Relaxed structures: F-43m InAs(110) on Pm-3m Ca3BiN(110)

4 cells of InAs(110) on 3 of Ca3BiN(110), with [1-10] along [1-11]; the film is strained by −1.9% and −1.9% in the plane and +1.6% along its normal. The learned potential PET-MAD placed the film on the substrate, for up to three pairs of terminations. DFT then relaxed up to 6 Å on each side of the interface, with the rest of the substrate held and the rest of the film rigid, and the same atoms of each slab alone.

The interface (44 As, 21 Bi, 63 Ca, 44 In and 21 N atoms), relaxed in r2SCAN+rVV10:
193
Lattice="4.8769 6.897 0 -9.7538 6.897 0 0 0 61.44" pbc="T T F"
Ca -7.319 5.337 6.951
Ca -2.442 5.337 6.951
Ca 2.435 5.337 6.951
Ca 0.001 3.282 8.27
N -2.442 3.603 8.31
N 2.434 3.603 8.31
Bi -4.879 6.813 8.304
Bi -0.002 6.813 8.304
Ca -4.876 10.179 8.27
Ca 0.001 10.179 8.27
N -2.442 10.5 8.31
Bi -4.879 13.71 8.304
Ca -7.314 8.52 9.834
Ca -2.437 8.52 9.834
Ca 2.44 8.52 9.834
Ca -2.437 5.089 10.142
Ca 2.439 5.089 10.142
Ca -2.437 11.986 10.142
Ca 0.001 0.014 11.725
Bi -0.003 3.398 11.74
N -7.317 6.902 11.742
Ca -4.876 6.911 11.725
N -2.44 6.902 11.742
Ca 0.001 6.911 11.725
N 2.436 6.902 11.742
Bi -4.88 10.295 11.74
Bi -0.003 10.295 11.74
Ca -2.438 1.724 13.432
Ca -7.315 5.173 13.432
Ca -2.438 5.173 13.432
Ca 2.438 5.173 13.432
Ca -7.315 8.621 13.432
Ca -2.439 8.621 13.432
Bi 0 0 15.157
Ca -4.877 3.449 15.157
N -2.439 3.449 15.157
Ca 0 3.449 15.157
N 2.438 3.448 15.157
Bi -4.877 6.897 15.157
Bi 0 6.897 15.157
Ca -4.877 10.345 15.157
N -2.439 10.345 15.157
Ca -2.438 1.724 16.881
Ca -7.315 5.173 16.881
Ca -2.438 5.173 16.881
Ca 2.438 5.173 16.881
Ca -7.315 8.621 16.881
Ca -2.439 8.621 16.881
Ca 0 0 18.605
Bi -4.877 3.449 18.605
Bi 0 3.449 18.605
N -7.315 6.897 18.605
Ca -4.877 6.897 18.605
N -2.439 6.897 18.605
Ca 0 6.897 18.605
N 2.438 6.897 18.605
Bi -4.877 10.345 18.605
Ca -2.438 1.724 20.329
Ca -7.315 5.173 20.329
Ca -2.438 5.173 20.329
Ca 2.438 5.173 20.329
Ca -7.315 8.621 20.329
Ca -2.439 8.621 20.329
Bi 0 0 22.054
Ca -4.877 3.449 22.054
N -2.439 3.449 22.054
Ca 0 3.449 22.054
N 2.438 3.448 22.054
Bi -4.877 6.897 22.054
Bi 0 6.897 22.054
Ca -4.877 10.345 22.054
N -2.439 10.345 22.054
Ca -2.438 1.724 23.778
Ca -7.315 5.173 23.778
Ca -2.438 5.173 23.778
Ca 2.438 5.173 23.778
Ca -7.315 8.621 23.778
Ca -2.439 8.621 23.778
Bi -0.003 3.422 25.41
N 2.434 6.891 25.406
Ca 0.019 0.028 25.48
N -7.281 6.881 25.489
Ca -4.865 6.901 25.483
N -2.472 6.895 25.471
Ca -0.031 6.914 25.468
Bi -4.848 10.3 25.466
Bi -0.02 10.34 25.493
Ca 2.473 5.058 27.006
Ca -2.453 5.105 27.174
Ca -2.457 11.97 27.215
Ca 2.388 8.525 27.341
Ca -7.24 8.513 27.377
Ca -2.451 8.597 27.489
N 2.428 3.552 28.72
Bi -0.048 6.8 28.676
Bi -4.915 13.638 28.718
N -2.379 3.486 28.791
Ca 0.052 3.162 28.854
N -2.458 10.518 29.047
Bi -4.806 6.833 29.146
Ca 0.067 10.144 29.315
Ca -4.966 10.207 29.321
Ca 2.246 5.345 30.14
Ca -2.031 4.913 30.521
Ca -7.403 5.429 30.511
In 0.729 3.361 32.109
In -4.228 6.796 32.242
As -1.611 7.372 32.194
As -8.644 7.599 32.248
As -4.245 4.093 32.27
As -6.249 10.874 32.274
In 3.779 6.509 32.94
In -1.604 9.813 32.87
In -2.923 3.283 34.474
As -0.407 4.003 34.482
In -0.558 6.6 34.504
As 1.941 7.54 34.5
In -7.746 6.877 34.589
As -5.252 7.577 34.556
In -5.389 10.166 34.629
As -2.938 11.104 34.661
In 0.683 3.257 36.742
As -4.072 4.096 36.718
In 3.123 6.737 36.732
As -1.622 7.556 36.728
In -4.087 6.705 36.762
As -9.019 7.547 36.778
In -1.665 10.168 36.778
As -6.603 11.02 36.779
In -2.924 3.27 38.938
As -0.454 4.11 38.937
In -7.801 6.719 38.938
In -0.485 6.719 38.938
As -5.331 7.559 38.937
As 1.984 7.559 38.937
In -5.362 10.167 38.938
As -2.893 11.008 38.937
In 0.734 3.27 41.124
As -4.112 4.11 41.124
In -4.143 6.719 41.124
In 3.172 6.719 41.124
As -8.989 7.559 41.124
As -1.674 7.559 41.124
In -1.705 10.167 41.124
As -6.551 11.007 41.124
In -2.924 3.27 43.311
As -0.454 4.11 43.311
In -7.801 6.719 43.311
In -0.485 6.719 43.311
As -5.331 7.559 43.311
As 1.984 7.559 43.311
In -5.362 10.167 43.311
As -2.893 11.008 43.311
In 0.734 3.27 45.498
As -4.112 4.11 45.498
In -4.143 6.719 45.498
In 3.172 6.719 45.498
As -8.989 7.559 45.498
As -1.674 7.559 45.498
In -1.705 10.167 45.498
As -6.551 11.007 45.498
In -2.924 3.27 47.685
As -0.454 4.11 47.685
In -7.801 6.719 47.685
In -0.485 6.719 47.685
As -5.331 7.559 47.685
As 1.984 7.559 47.685
In -5.362 10.167 47.685
As -2.893 11.008 47.685
In 0.752 3.254 49.835
In -4.125 6.703 49.835
In 3.191 6.703 49.835
In -1.686 10.151 49.835
As -4.087 4.09 49.894
As -8.964 7.538 49.894
As -1.648 7.538 49.894
As -6.525 10.987 49.894
As -0.462 4.106 52.019
As -5.339 7.555 52.019
As 1.977 7.555 52.019
As -2.9 11.003 52.019
In -2.935 3.269 52.14
In -7.812 6.718 52.14
In -0.497 6.718 52.14
In -5.374 10.166 52.14
In 1.1 2.999 53.764
In -3.776 6.448 53.764
In 3.539 6.448 53.764
In -1.338 9.896 53.764
As -3.927 3.968 54.508
As -8.804 7.416 54.508
As -1.489 7.416 54.508
As -6.366 10.865 54.508

The strained slab of F-43m InAs(110) alone (44 As and 44 In atoms), relaxed in r2SCAN+rVV10:
88
Lattice="4.8769 6.897 0 -9.7538 6.897 0 0 0 35.84" pbc="T T F"
As -3.927 3.972 6.712
As -8.804 7.421 6.712
As -1.488 7.421 6.712
As -6.365 10.87 6.712
In 1.106 3.001 7.461
In -3.771 6.449 7.461
In 3.544 6.449 7.461
In -1.333 9.898 7.461
In -2.93 3.27 9.069
In -7.807 6.718 9.069
In -0.491 6.718 9.069
In -5.368 10.167 9.069
As -0.453 4.105 9.218
As -5.33 7.553 9.218
As 1.986 7.553 9.218
As -2.891 11.002 9.218
As -4.077 4.085 11.327
As -8.954 7.534 11.327
As -1.638 7.534 11.327
As -6.515 10.982 11.328
In 0.762 3.25 11.395
In -4.115 6.698 11.395
In 3.201 6.698 11.395
In -1.676 10.147 11.395
In -2.917 3.269 13.545
As -0.448 4.109 13.545
In -7.794 6.718 13.545
In -0.479 6.718 13.545
As -5.325 7.558 13.545
As 1.99 7.558 13.545
In -5.356 10.166 13.545
As -2.886 11.007 13.545
In 0.74 3.269 15.732
As -4.106 4.109 15.732
In -4.136 6.718 15.732
In 3.179 6.718 15.732
As -8.983 7.558 15.732
As -1.667 7.558 15.732
In -1.698 10.166 15.732
As -6.544 11.007 15.732
In -2.917 3.269 17.919
As -0.448 4.109 17.919
In -7.794 6.718 17.919
In -0.479 6.718 17.919
As -5.325 7.558 17.919
As 1.99 7.558 17.919
In -5.356 10.166 17.919
As -2.886 11.007 17.919
In 0.74 3.269 20.106
As -4.106 4.109 20.106
In -4.136 6.718 20.106
In 3.179 6.718 20.106
As -8.983 7.558 20.106
As -1.667 7.558 20.106
In -1.698 10.166 20.106
As -6.544 11.007 20.106
In -2.917 3.269 22.293
As -0.448 4.109 22.293
In -7.794 6.718 22.293
In -0.479 6.718 22.293
As -5.325 7.558 22.293
As 1.99 7.558 22.293
In -5.356 10.166 22.293
As -2.886 11.007 22.293
In 0.759 3.253 24.443
In -4.118 6.702 24.443
In 3.197 6.702 24.443
In -1.68 10.15 24.443
As -4.08 4.089 24.502
As -8.957 7.537 24.502
As -1.642 7.537 24.502
As -6.519 10.986 24.502
As -0.455 4.105 26.627
As -5.332 7.554 26.627
As 1.983 7.554 26.627
As -2.894 11.002 26.627
In -2.929 3.268 26.748
In -7.806 6.717 26.748
In -0.49 6.717 26.748
In -5.367 10.165 26.748
In 1.107 2.998 28.372
In -3.77 6.447 28.372
In 3.545 6.447 28.372
In -1.332 9.895 28.372
As -3.921 3.967 29.116
As -8.797 7.415 29.116
As -1.482 7.415 29.116
As -6.359 10.864 29.116
